Relaxed crystal structures

Sr3Fe2O5F2 (I4/mmm), relaxed in r2SCAN:
{"group": "I4/mmm", "cell": {"a": 3.865, "c": 21.538}, "sites": [["Sr", "2a", 0, 0, 0], ["Sr", "4e", 0, 0, 0.1748], ["Fe", "4e", 0, 0, 0.4124], ["O", "2b", 0, 0, 0.5], ["F", "4e", 0, 0, 0.2903], ["O", "8g", 0, 0.5, 0.1009]]}

Ba2LaTc2O6N (I4/mmm), relaxed in r2SCAN:
{"group": "I4/mmm", "cell": {"a": 4.016, "c": 21.232}, "sites": [["La", "2a", 0, 0, 0], ["Ba", "4e", 0, 0, 0.1847], ["Tc", "4e", 0, 0, 0.4099], ["N", "2b", 0, 0, 0.5], ["O", "4e", 0, 0, 0.3108], ["O", "8g", 0, 0.5, 0.0894]]}

BaSr2Tc2O7 (I4/mmm), relaxed in r2SCAN:
{"group": "I4/mmm", "cell": {"a": 3.979, "c": 20.716}, "sites": [["Ba", "2a", 0, 0, 0], ["Sr", "4e", 0, 0, 0.1858], ["Tc", "4e", 0, 0, 0.4], ["O", "2b", 0, 0, 0.5], ["O", "4e", 0, 0, 0.3033], ["O", "8g", 0, 0.5, 0.1007]]}

SrCa2Fe2O5Cl2 (I4/mmm), relaxed in r2SCAN:
{"group": "I4/mmm", "cell": {"a": 3.874, "c": 23.243}, "sites": [["Sr", "2a", 0, 0, 0], ["Ca", "4e", 0, 0, 0.1549], ["Fe", "4e", 0, 0, 0.4185], ["O", "2b", 0, 0, 0.5], ["Cl", "4e", 0, 0, 0.2957], ["O", "8g", 0, 0.5, 0.0934]]}

K2SrTc2O5F2 (I4/mmm), relaxed in r2SCAN:
{"group": "I4/mmm", "cell": {"a": 3.946, "c": 21.279}, "sites": [["Sr", "2a", 0, 0, 0], ["K", "4e", 0, 0, 0.1841], ["Tc", "4e", 0, 0, 0.4085], ["O", "2b", 0, 0, 0.5], ["F", "4e", 0, 0, 0.3099], ["O", "8g", 0, 0.5, 0.0915]]}

K2SrTc2O5F2 (I4/mmm), relaxed in HSE06:
{"group": "I4/mmm", "cell": {"a": 3.942, "c": 21.353}, "sites": [["Sr", "2a", 0, 0, 0], ["K", "4e", 0, 0, 0.1836], ["Tc", "4e", 0, 0, 0.4093], ["O", "2b", 0, 0, 0.5], ["F", "4e", 0, 0, 0.3114], ["O", "8g", 0, 0.5, 0.0906]]}

Sr3Fe2O5F2 (I4/mmm), relaxed in HSE06:
{"group": "I4/mmm", "cell": {"a": 3.881, "c": 21.464}, "sites": [["Sr", "2a", 0, 0, 0], ["Sr", "4e", 0, 0, 0.1743], ["Fe", "4e", 0, 0, 0.412], ["O", "2b", 0, 0, 0.5], ["F", "4e", 0, 0, 0.2905], ["O", "8g", 0, 0.5, 0.1009]]}

K3Tc2O4F3 (I4/mmm), relaxed in r2SCAN:
{"group": "I4/mmm", "cell": {"a": 3.917, "c": 21.671}, "sites": [["K", "2a", 0, 0, 0], ["K", "4e", 0, 0, 0.1841], ["Tc", "4e", 0, 0, 0.4032], ["F", "2b", 0, 0, 0.5], ["F", "4e", 0, 0, 0.3089], ["O", "8g", 0, 0.5, 0.0963]]}

Rb2SrTc2O5F2 (I4/mmm), relaxed in r2SCAN:
{"group": "I4/mmm", "cell": {"a": 3.969, "c": 22.082}, "sites": [["Sr", "2a", 0, 0, 0], ["Rb", "4e", 0, 0, 0.1843], ["Tc", "4e", 0, 0, 0.4122], ["O", "2b", 0, 0, 0.5], ["F", "4e", 0, 0, 0.3168], ["O", "8g", 0, 0.5, 0.0875]]}

K2SrRu2O7 (I4/mmm), relaxed in r2SCAN:
{"group": "I4/mmm", "cell": {"a": 3.894, "c": 21.257}, "sites": [["Sr", "2a", 0, 0, 0], ["K", "4e", 0, 0, 0.1892], ["Ru", "4e", 0, 0, 0.404], ["O", "2b", 0, 0, 0.5], ["O", "4e", 0, 0, 0.3177], ["O", "8g", 0, 0.5, 0.0886]]}

K2SrTc2O5F2 (P21/m), relaxed in r2SCAN:
{"group": "P2_1/m", "cell": {"a": 7.246, "b": 5.751, "c": 9.146, "beta": 108.94}, "sites": [["Tc", "2e", 0.1156, 0.25, 0.1452], ["Tc", "2e", 0.1135, 0.25, 0.4146], ["F", "2e", 0.3424, 0.25, 0.0436], ["F", "2e", 0.3328, 0.25, 0.6335], ["O", "2e", 0.8912, 0.25, 0.2213], ["O", "4f", 0.24, 0.0162, 0.3121], ["O", "2a", 0, 0, 0], ["O", "2c", 0, 0, 0.5], ["Sr", "2e", 0.0613, 0.25, 0.7651], ["K", "2e", 0.6333, 0.25, 0.8986], ["K", "2e", 0.61, 0.25, 0.4149]]}

K2SrTc2O5F2 (P4/nmm), relaxed in r2SCAN:
{"group": "P4/nmm", "origin": 2, "cell": {"a": 3.931, "c": 21.301}, "sites": [["O", "2c", 0.25, 0.25, 0.0513], ["Tc", "2c", 0.25, 0.25, 0.1433], ["F", "2c", 0.25, 0.25, 0.2463], ["Tc", "2c", 0.25, 0.25, 0.3441], ["F", "2c", 0.25, 0.25, 0.4402], ["Sr", "2c", 0.25, 0.25, 0.9356], ["K", "2c", 0.25, 0.25, 0.7516], ["K", "2c", 0.25, 0.25, 0.5669], ["O", "4f", 0.75, 0.25, 0.145], ["O", "4f", 0.75, 0.25, 0.3438]]}
